Relaxed crystal structures

TlOCl (P4/nmm), relaxed in r2SCAN+rVV10:
{"group": "P4/nmm", "origin": 2, "cell": {"a": 4.172, "c": 5.831}, "sites": [["Tl", "2c", 0.25, 0.25, 0.1672], ["O", "2a", 0.75, 0.25, 0], ["Cl", "2c", 0.25, 0.25, 0.5998]]}

AgCl2 (P21/c), relaxed in r2SCAN+rVV10:
{"group": "P2_1/c", "cell": {"a": 4.087, "b": 5.899, "c": 6.673, "beta": 119.81}, "sites": [["Ag", "2a", 0, 0, 0], ["Cl", "4e", 0.2477, 0.1818, 0.772]]}

NaAgCl4 (P-1), relaxed in r2SCAN+rVV10:
{"group": "P-1", "cell": {"a": 5.997, "b": 5.897, "c": 4.379, "alpha": 98.37, "beta": 80.05, "gamma": 98.13}, "sites": [["Ag", "1a", 0, 0, 0], ["Na", "1h", 0.5, 0.5, 0.5], ["Cl", "2i", 0.2465, 0.3411, 0.0252], ["Cl", "2i", 0.7728, 0.1445, 0.4495]]}

Cd2AsCl (P-4m2), relaxed in r2SCAN+rVV10:
{"group": "P-4m2", "cell": {"a": 4.585, "c": 5.328}, "sites": [["As", "1a", 0, 0, 0], ["Cl", "1c", 0.5, 0.5, 0.5], ["Cd", "2g", 0, 0.5, 0.2118]]}

Zn2NCl (P-4m2), relaxed in r2SCAN+rVV10:
{"group": "P-4m2", "cell": {"a": 3.467, "c": 5.288}, "sites": [["N", "1a", 0, 0, 0], ["Cl", "1c", 0.5, 0.5, 0.5], ["Zn", "2g", 0, 0.5, 0.1579]]}

AsTeCl (P3m1), relaxed in r2SCAN+rVV10:
{"group": "P3m1", "cell": {"a": 3.892, "c": 6.115}, "sites": [["As", "1a", 0, 0, 0], ["Te", "1c", "2/3", "1/3", 0.7399], ["Cl", "1b", "1/3", "2/3", 0.2706]]}
